Relaxed structures from a DFT study of Hf in place of Zr at the 180° domain wall on (110) in polar orthorhombic (Pca21) Hf0.5Zr0.5O2

They can include metastable forms and reference structures, such as a clean host or a free molecule. Learned potentials proposed many of the starting structures, and made any amorphous part.

The defect with the wall at one place (Hf37O144Zr35), relaxed in r2SCAN+rVV10:
216
Lattice="10.1258 0 0 5.0629 7.2776 0 0.0004 -2.2373 32.5797" pbc="T T T"
O 2.262 2.008 0.037
O 7.325 2.008 0.037
Zr 7.713 3.933 0.721
Zr 12.776 3.933 0.721
Zr 2.463 0.146 0.831
Zr 7.526 0.146 0.831
O 4.626 2.892 1.023
O 9.689 2.892 1.023
O 6.354 5.622 1.014
O 11.417 5.622 1.014
O 8.895 5.659 1.108
O 13.958 5.659 1.108
O 3.796 0.574 2.452
O 8.858 0.574 2.451
O 7.033 3.267 2.52
O 12.096 3.267 2.52
O 1.254 0.602 2.632
O 6.317 0.602 2.631
Hf 5.078 6.088 2.744
Hf 10.14 6.088 2.744
Hf 5.104 2.309 2.898
Hf 10.167 2.309 2.898
O 4.47 4.248 3.396
O 9.533 4.248 3.396
O 6.961 5.745 3.756
O 12.024 5.745 3.756
Zr 2.561 0.45 4.328
Zr 7.624 0.45 4.328
Zr 7.637 3.964 4.451
Zr 12.7 3.964 4.451
O 3.841 2.117 4.623
O 8.903 2.117 4.623
O 6.358 2.244 4.715
O 11.42 2.244 4.715
O 9.473 6.646 4.655
O 14.536 6.646 4.655
O 1.868 -0.153 6.141
O 6.931 -0.153 6.141
O 3.839 4.302 6.127
O 8.902 4.302 6.127
O 6.354 4.418 6.237
O 11.417 4.418 6.237
Hf 5.09 2.584 6.378
Hf 10.153 2.584 6.379
Hf 5.09 6.096 6.506
Hf 10.153 6.096 6.506
O 4.413 0.765 6.997
O 9.476 0.765 6.996
O 6.929 2.265 7.424
O 11.993 2.265 7.424
Zr 7.62 4.232 7.966
Zr 12.683 4.232 7.965
Zr 2.558 0.475 8.087
Zr 7.621 0.475 8.087
O 8.896 5.911 8.228
O 13.959 5.912 8.228
O 4.401 3.143 8.307
O 9.464 3.143 8.307
O 6.347 6.036 8.343
O 11.409 6.036 8.342
O 3.827 0.801 9.763
O 8.89 0.801 9.762
O 6.919 3.645 9.782
O 11.981 3.644 9.781
O 1.284 0.929 9.872
O 6.346 0.929 9.871
Hf 5.087 6.371 10.012
Hf 10.149 6.371 10.011
Hf 5.083 2.604 10.144
Hf 10.146 2.603 10.145
O 4.404 4.559 10.626
O 9.467 4.559 10.627
O 6.927 6.062 11.059
O 11.991 6.061 11.055
Zr 2.55 0.739 11.606
Zr 7.613 0.741 11.604
Zr 7.613 4.259 11.72
Zr 12.675 4.26 11.718
O 4.401 -0.337 11.948
O 9.465 -0.336 11.948
O 3.828 2.421 11.862
O 8.892 2.422 11.863
O 6.345 2.534 11.975
O 11.409 2.533 11.975
O 1.857 0.146 13.445
O 6.909 0.143 13.435
O 8.889 4.592 13.387
O 13.952 4.591 13.385
O 6.34 4.724 13.47
O 11.403 4.722 13.471
Hf 5.089 2.88 13.647
Hf 10.159 2.879 13.65
Hf 5.072 -0.89 13.781
Hf 10.14 -0.888 13.781
O 4.41 1.082 14.298
O 9.484 1.08 14.292
O 6.974 2.576 14.649
O 12.042 2.571 14.658
Zr 7.612 4.526 15.203
Zr 12.676 4.523 15.203
Hf 2.526 0.75 15.353
Zr 7.583 0.755 15.353
O 3.771 -1.033 15.461
O 8.841 -1.04 15.46
O 4.508 3.533 15.566
O 9.565 3.53 15.567
O 1.232 -1.008 15.655
O 6.288 -1.02 15.655
O 6.321 1.181 16.985
O 11.39 1.18 16.975
O 3.805 1.229 17.067
O 8.875 1.228 17.084
O 7.13 3.889 17.059
O 12.196 3.889 17.061
Hf 4.959 -0.576 17.258
Hf 10.024 -0.574 17.257
Hf 5.16 2.905 17.383
Hf 10.227 2.902 17.384
O 4.79 4.828 18.009
O 9.854 4.827 18.008
O 2.905 -0.855 18.148
O 7.965 -0.854 18.148
Zr 2.515 1.071 18.824
Zr 7.577 1.071 18.828
Zr 7.766 4.56 18.939
Zr 12.829 4.561 18.94
O 5.597 0.032 19.13
O 10.665 0.033 19.129
O 3.875 2.756 19.119
O 8.938 2.758 19.121
O 6.396 2.796 19.216
O 11.459 2.794 19.216
O 3.194 0.405 20.627
O 8.258 0.404 20.627
O 6.433 4.99 20.557
O 11.495 4.99 20.557
O 8.975 5.016 20.739
O 14.038 5.016 20.738
Hf 5.152 3.224 20.851
Hf 10.214 3.224 20.851
Hf 5.123 -0.554 21.004
Hf 10.188 -0.554 21.003
O 5.758 1.385 21.505
O 10.82 1.385 21.506
O 3.268 2.882 21.86
O 8.331 2.882 21.86
Zr 7.667 4.865 22.433
Zr 12.73 4.865 22.432
Zr 2.593 1.101 22.556
Zr 7.656 1.101 22.557
O 1.325 -0.746 22.729
O 6.388 -0.746 22.729
O 3.873 -0.618 22.821
O 8.936 -0.619 22.82
O 5.82 3.782 22.76
O 10.883 3.782 22.76
O 6.394 1.438 24.235
O 11.457 1.438 24.235
O 8.363 4.262 24.243
O 13.426 4.262 24.243
O 3.877 1.556 24.338
O 8.94 1.556 24.338
Hf 5.139 -0.278 24.483
Hf 10.202 -0.278 24.483
Hf 5.141 3.23 24.611
Hf 10.204 3.231 24.611
O 5.812 5.18 25.101
O 10.875 5.18 25.101
O 3.293 -0.592 25.523
O 8.356 -0.592 25.523
Zr 2.611 1.367 26.07
Zr 7.675 1.367 26.07
Zr 7.674 4.885 26.185
Zr 12.737 4.885 26.185
O 6.397 3.047 26.332
O 11.46 3.047 26.332
O 5.824 0.289 26.416
O 10.887 0.289 26.416
O 3.882 3.161 26.438
O 8.945 3.161 26.439
O 3.31 0.767 27.903
O 8.373 0.767 27.903
O 6.402 5.218 27.855
O 11.465 5.218 27.855
O 8.949 5.35 27.938
O 14.012 5.35 27.937
Hf 5.134 3.508 28.114
Hf 10.197 3.508 28.114
Hf 5.151 -0.264 28.249
Hf 10.214 -0.264 28.249
O 5.8 1.706 28.763
O 10.863 1.706 28.763
O 8.313 3.203 29.116
O 13.376 3.204 29.116
Zr 7.678 5.153 29.672
Zr 12.74 5.153 29.672
Zr 2.643 1.382 29.823
Zr 7.706 1.382 29.823
O 1.387 -0.413 29.93
O 6.45 -0.413 29.93
O 5.723 4.154 30.035
O 10.786 4.154 30.035
O 3.937 -0.392 30.125
O 9 -0.392 30.125
O 3.905 1.807 31.456
O 8.968 1.807 31.456
O 8.157 4.514 31.53
O 13.22 4.514 31.53
O 6.417 1.854 31.554
O 11.48 1.854 31.554
Hf 5.268 0.051 31.729
Hf 10.331 0.051 31.729
Hf 5.067 3.53 31.855
Hf 10.13 3.53 31.855
O 0.373 -1.824 32.479
O 5.436 -1.824 32.479

The defect with the wall at one place (Hf37O144Zr35), relaxed in r2SCAN+rVV10:
216
Lattice="10.1258 0 0 5.0629 7.2776 0 0.0004 -2.2373 32.5797" pbc="T T T"
O 2.262 2.008 0.037
O 7.325 2.008 0.037
Zr 7.713 3.934 0.722
Zr 12.776 3.934 0.722
Zr 2.463 0.146 0.833
Zr 7.526 0.146 0.833
O 4.627 2.894 1.024
O 9.69 2.894 1.024
O 6.353 5.623 1.016
O 11.416 5.623 1.016
O 8.895 5.659 1.109
O 13.957 5.659 1.109
O 3.796 0.575 2.452
O 8.859 0.575 2.452
O 7.034 3.268 2.521
O 12.097 3.268 2.521
O 1.255 0.602 2.633
O 6.318 0.602 2.633
Hf 5.078 6.088 2.745
Hf 10.141 6.088 2.745
Hf 5.105 2.309 2.898
Hf 10.168 2.309 2.898
O 4.471 4.248 3.397
O 9.534 4.248 3.398
O 6.962 5.745 3.757
O 12.025 5.745 3.757
Zr 2.562 0.45 4.329
Zr 7.625 0.45 4.329
Zr 7.639 3.965 4.452
Zr 12.701 3.965 4.452
O 3.842 2.117 4.623
O 8.905 2.117 4.623
O 6.359 2.245 4.716
O 11.422 2.245 4.716
O 9.474 6.646 4.656
O 14.537 6.646 4.656
O 1.87 -0.152 6.141
O 6.932 -0.152 6.141
O 3.841 4.302 6.127
O 8.904 4.302 6.127
O 6.357 4.418 6.238
O 11.419 4.418 6.238
Hf 5.092 2.585 6.378
Hf 10.155 2.585 6.379
Hf 5.093 6.096 6.506
Hf 10.155 6.096 6.506
O 4.415 0.765 6.996
O 9.478 0.765 6.995
O 6.931 2.266 7.426
O 11.994 2.266 7.426
Zr 7.623 4.232 7.967
Zr 12.685 4.232 7.967
Zr 2.561 0.476 8.087
Zr 7.624 0.476 8.086
O 8.899 5.911 8.227
O 13.962 5.911 8.226
O 4.404 3.144 8.307
O 9.467 3.144 8.307
O 6.35 6.037 8.343
O 11.413 6.037 8.342
O 3.833 0.801 9.758
O 8.896 0.801 9.757
O 6.921 3.645 9.783
O 11.984 3.644 9.783
O 1.287 0.928 9.876
O 6.35 0.929 9.875
Hf 5.088 6.37 10.011
Hf 10.151 6.37 10.01
Hf 5.087 2.605 10.143
Hf 10.15 2.605 10.143
O 4.401 4.558 10.626
O 9.464 4.558 10.626
O 6.921 6.055 11.064
O 11.985 6.055 11.06
Zr 2.555 0.741 11.604
Zr 7.618 0.743 11.602
Zr 7.618 4.263 11.724
Zr 12.68 4.264 11.723
O 4.398 -0.346 11.941
O 9.462 -0.346 11.942
O 3.831 2.422 11.859
O 8.894 2.422 11.86
O 6.346 2.546 11.982
O 11.41 2.545 11.981
O 1.857 0.158 13.425
O 6.91 0.156 13.415
O 8.891 4.588 13.397
O 13.953 4.587 13.394
O 6.345 4.717 13.508
O 11.407 4.715 13.508
Hf 5.082 2.878 13.647
Hf 10.153 2.878 13.65
Hf 5.079 -0.887 13.778
Hf 10.146 -0.886 13.779
O 4.385 1.071 14.265
O 9.46 1.069 14.258
O 6.924 2.569 14.691
O 11.993 2.563 14.698
Zr 7.612 4.527 15.236
Zr 12.676 4.523 15.236
Hf 2.551 0.761 15.351
Zr 7.61 0.768 15.352
O 3.82 -1.062 15.495
O 13.953 6.208 15.495
O 6.341 -0.958 15.607
O 1.284 -0.947 15.608
O 4.406 3.457 15.58
O 9.463 3.453 15.58
O 3.819 1.105 17.007
O 8.888 1.103 17.018
O 6.338 1.235 17.103
O 11.408 1.234 17.089
O 6.915 3.93 17.068
O 11.98 3.93 17.07
Hf 5.09 -0.606 17.278
Hf 10.155 -0.607 17.277
Hf 5.074 2.899 17.411
Hf 10.14 2.897 17.411
O 4.427 4.869 17.928
O 9.49 4.868 17.925
O 1.914 -0.911 18.281
O 6.976 -0.911 18.282
Zr 2.548 1.039 18.832
Zr 7.613 1.039 18.836
Zr 7.585 4.545 18.986
Zr 12.648 4.546 18.986
O 3.778 2.748 19.092
O 8.842 2.75 19.093
O 4.504 0.042 19.197
O 9.571 0.042 19.199
O 6.291 2.771 19.288
O 11.353 2.768 19.287
O 6.325 4.97 20.619
O 11.387 4.97 20.618
O 2.074 0.4 20.692
O 7.136 0.399 20.693
O 8.876 5.018 20.716
O 13.939 5.018 20.717
Hf 4.961 3.214 20.892
Hf 10.024 3.214 20.892
Hf 5.163 -0.583 21.017
Hf 10.227 -0.583 21.018
O 4.795 1.339 21.642
O 9.859 1.339 21.644
O 7.97 2.933 21.779
O 13.032 2.934 21.778
Zr 7.58 4.859 22.462
Zr 12.642 4.86 22.462
Zr 2.706 1.071 22.573
Zr 7.769 1.071 22.575
O 3.878 -0.73 22.756
O 6.398 -0.692 22.85
O 8.941 -0.73 22.757
O 5.607 3.816 22.765
O 10.669 3.816 22.765
O 1.336 -0.692 22.851
O 6.44 1.499 24.198
O 11.502 1.499 24.198
O 8.263 4.193 24.26
O 13.326 4.193 24.259
O 3.917 1.527 24.371
O 8.979 1.527 24.371
Hf 5.154 -0.265 24.487
Hf 10.217 -0.265 24.488
Hf 5.13 3.232 24.64
Hf 10.193 3.232 24.64
O 5.758 5.173 25.139
O 10.821 5.173 25.139
O 3.263 -0.602 25.492
O 8.326 -0.602 25.492
Zr 2.611 1.373 26.07
Zr 7.673 1.373 26.07
Zr 7.661 4.885 26.188
Zr 12.724 4.885 26.188
O 5.819 0.3 26.402
O 10.882 0.3 26.402
O 6.392 3.041 26.367
O 11.455 3.041 26.367
O 3.875 3.158 26.45
O 8.938 3.158 26.45
O 3.302 0.761 27.899
O 8.365 0.761 27.899
O 6.396 5.229 27.861
O 11.459 5.229 27.861
O 8.945 5.351 27.937
O 14.008 5.351 27.937
Hf 5.133 3.511 28.119
Hf 10.195 3.511 28.119
Hf 5.149 -0.262 28.249
Hf 10.212 -0.262 28.249
O 5.789 1.702 28.77
O 10.852 1.702 28.77
O 8.306 3.203 29.118
O 13.369 3.204 29.118
Zr 7.676 5.155 29.673
Zr 12.739 5.155 29.673
Zr 2.641 1.383 29.823
Zr 7.704 1.383 29.823
O 1.385 -0.413 29.933
O 6.448 -0.413 29.933
O 5.721 4.154 30.039
O 10.784 4.154 30.039
O 3.938 -0.391 30.122
O 9.001 -0.391 30.122
O 3.904 1.807 31.456
O 8.967 1.807 31.456
O 8.157 4.516 31.531
O 13.22 4.516 31.531
O 6.416 1.855 31.556
O 11.479 1.855 31.556
Hf 5.267 0.051 31.73
Hf 10.33 0.051 31.73
Hf 5.066 3.531 31.858
Hf 10.129 3.531 31.858
O 0.372 -1.823 32.481
O 5.435 -1.823 32.481
